Relaxed crystal structures

Be3(PO4)2 (R3), relaxed in r2SCAN:
{"group": "R3", "cell": {"a": 12.49, "c": 8.242}, "sites": [["P", "9b", 0.2008, 0.9929, 0.75], ["P", "9b", 0.8064, 0.0178, 0.2488], ["Be", "9b", 0.1896, 0.983, 0.4209], ["Be", "9b", 0.1928, 0.9849, 0.0823], ["Be", "9b", 0.7995, 0.014, 0.9088], ["O", "9b", 0.2257, 0.1227, 0.7697], ["O", "9b", 0.3298, -0.0029, 0.7535], ["O", "9b", 0.1273, 0.9189, 0.9059], ["O", "9b", 0.1344, 0.9301, 0.5962], ["O", "9b", 0.7862, 0.8828, 0.2459], ["O", "9b", 0.684, 0.0123, 0.2481], ["O", "9b", 0.878, 0.0779, 0.0847], ["O", "9b", 0.8881, 0.0895, 0.3884]]}

Ca3(PO4)2 (P21/c), relaxed in r2SCAN:
{"group": "P2_1/c", "cell": {"a": 9.174, "b": 11.203, "c": 6.607, "beta": 97.17}, "sites": [["Ca", "4e", 0.9646, 0.122, 0.8122], ["Ca", "4e", 0.6973, 0.1092, 0.3519], ["Ca", "4e", 0.3367, 0.1672, 0.1207], ["P", "4e", 0.0869, 0.1371, 0.3878], ["P", "4e", 0.6083, 0.1035, 0.8253], ["O", "4e", 0.0702, 0.0776, 0.1752], ["O", "4e", 0.4946, 0.2, 0.8691], ["O", "4e", 0.9405, 0.1868, 0.4443], ["O", "4e", 0.7141, 0.1661, 0.6938], ["O", "4e", 0.1862, 0.2472, 0.3631], ["O", "4e", 0.7018, 0.0567, 1.019], ["O", "4e", 0.1533, 0.0544, 0.5571], ["O", "4e", 0.5352, 0.9932, 0.7159]]}

Ca3(PO4)2 (P-1), relaxed in r2SCAN:
{"group": "P-1", "cell": {"a": 6.585, "b": 9.174, "c": 11.257, "alpha": 88.96, "beta": 89.36, "gamma": 83.17}, "sites": [["Ca", "2i", 0.1112, 0.1838, 0.0913], ["Ca", "2i", 0.1164, 0.1675, 0.6654], ["Ca", "2i", 0.1837, 0.4418, 0.3779], ["Ca", "2i", 0.3118, 0.5182, 0.8771], ["Ca", "2i", 0.3293, 0.791, 0.613], ["Ca", "2i", 0.3822, 0.8438, 0.168], ["P", "2i", 0.1218, 0.5827, 0.1387], ["P", "2i", 0.1855, 0.1042, 0.3943], ["P", "2i", 0.3332, 0.8899, 0.8952], ["P", "2i", 0.3938, 0.4106, 0.6355], ["O", "2i", 0.0052, 0.2185, 0.4329], ["O", "2i", 0.0548, 0.3512, 0.9399], ["O", "2i", 0.0708, 0.4311, 0.1836], ["O", "2i", 0.1256, 0.0005, 0.2953], ["O", "2i", 0.1433, 0.6793, 0.2484], ["O", "2i", 0.178, 0.4357, 0.5803], ["O", "2i", 0.1916, 0.9359, 0.0027], ["O", "2i", 0.2323, 0.7695, 0.8303], ["O", "2i", 0.2606, 0.0195, 0.5077], ["O", "2i", 0.3306, 0.5756, 0.0734], ["O", "2i", 0.3427, 0.1959, 0.3384], ["O", "2i", 0.3447, 0.017, 0.8045], ["O", "2i", 0.3654, 0.3081, 0.7447], ["O", "2i", 0.4439, 0.6577, 0.4495], ["O", "2i", 0.4572, 0.1685, 0.0541], ["O", "2i", 0.4571, 0.5525, 0.6874]]}

Sr2Si3O8 (P21/c), relaxed in r2SCAN:
{"group": "P2_1/c", "cell": {"a": 13.117, "b": 4.578, "c": 13.853, "beta": 107.69}, "sites": [["Sr", "4e", 0.115, 0.7952, 0.0923], ["Sr", "4e", 0.5299, 0.1731, 0.8839], ["Si", "4e", 0.055, 0.7901, 0.3187], ["Si", "4e", 0.3061, 0.8573, 0.3358], ["Si", "4e", 0.3135, 0.3491, 0.1984], ["O", "4e", -0.0133, 0.0948, 0.2858], ["O", "4e", 1.0312, 0.6599, 0.4147], ["O", "4e", 0.1808, 0.8504, 0.3335], ["O", "4e", 0.3304, 0.1968, 0.3118], ["O", "4e", 0.3934, 0.7357, 0.4329], ["O", "4e", 0.3066, 0.7023, 0.2272], ["O", "4e", 0.2044, 0.272, 0.1151], ["O", "4e", 0.4245, 0.3137, 0.1738]]}

Mg3(PO4)2 (P21/c), relaxed in r2SCAN:
{"group": "P2_1/c", "cell": {"a": 8.675, "b": 11.085, "c": 6.129, "beta": 99.83}, "sites": [["Mg", "4e", 0.9227, 0.1136, 0.8756], ["Mg", "4e", 0.7286, 0.0799, 0.338], ["Mg", "4e", 0.3609, 0.1976, 0.1255], ["P", "4e", 0.0884, 0.1378, 0.3869], ["P", "4e", 0.604, 0.0844, 0.8096], ["O", "4e", 0.0686, 0.0668, 0.1663], ["O", "4e", 0.4792, 0.1798, 0.8293], ["O", "4e", 0.9336, 0.2052, 0.3964], ["O", "4e", 0.7039, 0.1222, 0.6366], ["O", "4e", 0.2213, 0.2284, 0.372], ["O", "4e", 0.7267, 0.0821, 0.023], ["O", "4e", 0.1334, 0.0606, 0.5927], ["O", "4e", 0.5285, 0.9588, 0.7595]]}

Mg3(PO4)2 (P21/c), relaxed in HSEsol:
{"group": "P2_1/c", "cell": {"a": 8.617, "b": 11.027, "c": 6.098, "beta": 99.73}, "sites": [["Mg", "4e", 0.9229, 0.1135, 0.8752], ["Mg", "4e", 0.7291, 0.0798, 0.338], ["Mg", "4e", 0.361, 0.1979, 0.1251], ["P", "4e", 0.088, 0.1376, 0.3864], ["P", "4e", 0.6039, 0.0839, 0.8103], ["O", "4e", 0.0685, 0.0667, 0.166], ["O", "4e", 0.4791, 0.1796, 0.8297], ["O", "4e", 0.9331, 0.2053, 0.3957], ["O", "4e", 0.7039, 0.1212, 0.6367], ["O", "4e", 0.2212, 0.2282, 0.3717], ["O", "4e", 0.727, 0.0818, 0.0231], ["O", "4e", 0.1326, 0.0606, 0.5926], ["O", "4e", 0.5282, 0.9584, 0.761]]}

Zn3(PO4)2 (P21/c), relaxed in HSEsol:
{"group": "P2_1/c", "cell": {"a": 8.739, "b": 11.372, "c": 5.885, "beta": 98.8}, "sites": [["Zn", "4e", 0.9532, 0.1062, 0.8436], ["Zn", "4e", 0.7088, 0.0415, 0.3245], ["Zn", "4e", 0.3845, 0.1973, 0.1203], ["P", "4e", 0.0994, 0.1469, 0.3859], ["P", "4e", 0.6183, 0.0846, 0.8073], ["O", "4e", 0.0752, 0.0666, 0.1734], ["O", "4e", 0.4948, 0.1788, 0.8241], ["O", "4e", 0.9633, 0.2278, 0.3886], ["O", "4e", 0.7125, 0.1127, 0.616], ["O", "4e", 0.2514, 0.2144, 0.3748], ["O", "4e", 0.7371, 0.0843, 0.0252], ["O", "4e", 0.1226, 0.075, 0.6114], ["O", "4e", 0.5336, 0.9647, 0.7676]]}

Mg3(PO4)2 (P21/c), relaxed in r2SCAN:
{"group": "P2_1/a", "cell": {"a": 10.198, "b": 4.735, "c": 5.9, "beta": 89.39}, "sites": [["Mg", "2a", 0, 0, 0], ["Mg", "4e", 0.2772, 0.9879, 0.2614], ["P", "4e", 0.097, 0.4244, 0.2443], ["O", "4e", 0.1043, 0.7454, 0.2249], ["O", "4e", 0.4555, 0.1876, 0.2437], ["O", "4e", 0.1616, 0.2694, 0.033], ["O", "4e", 0.1769, 0.3089, 0.442]]}

Ca3(PO4)2 (P21/c), relaxed in r2SCAN:
{"group": "P2_1/a", "cell": {"a": 11.273, "b": 5.135, "c": 6.545, "beta": 90.38}, "sites": [["Ca", "2a", 0, 0, 0], ["Ca", "4e", 0.2852, 0.9977, 0.2617], ["P", "4e", 0.1056, 0.4339, 0.235], ["O", "4e", 0.1146, 0.7296, 0.2078], ["O", "4e", 0.4762, 0.1601, 0.243], ["O", "4e", 0.1618, 0.2861, 0.048], ["O", "4e", 0.1792, 0.3407, 0.4194]]}
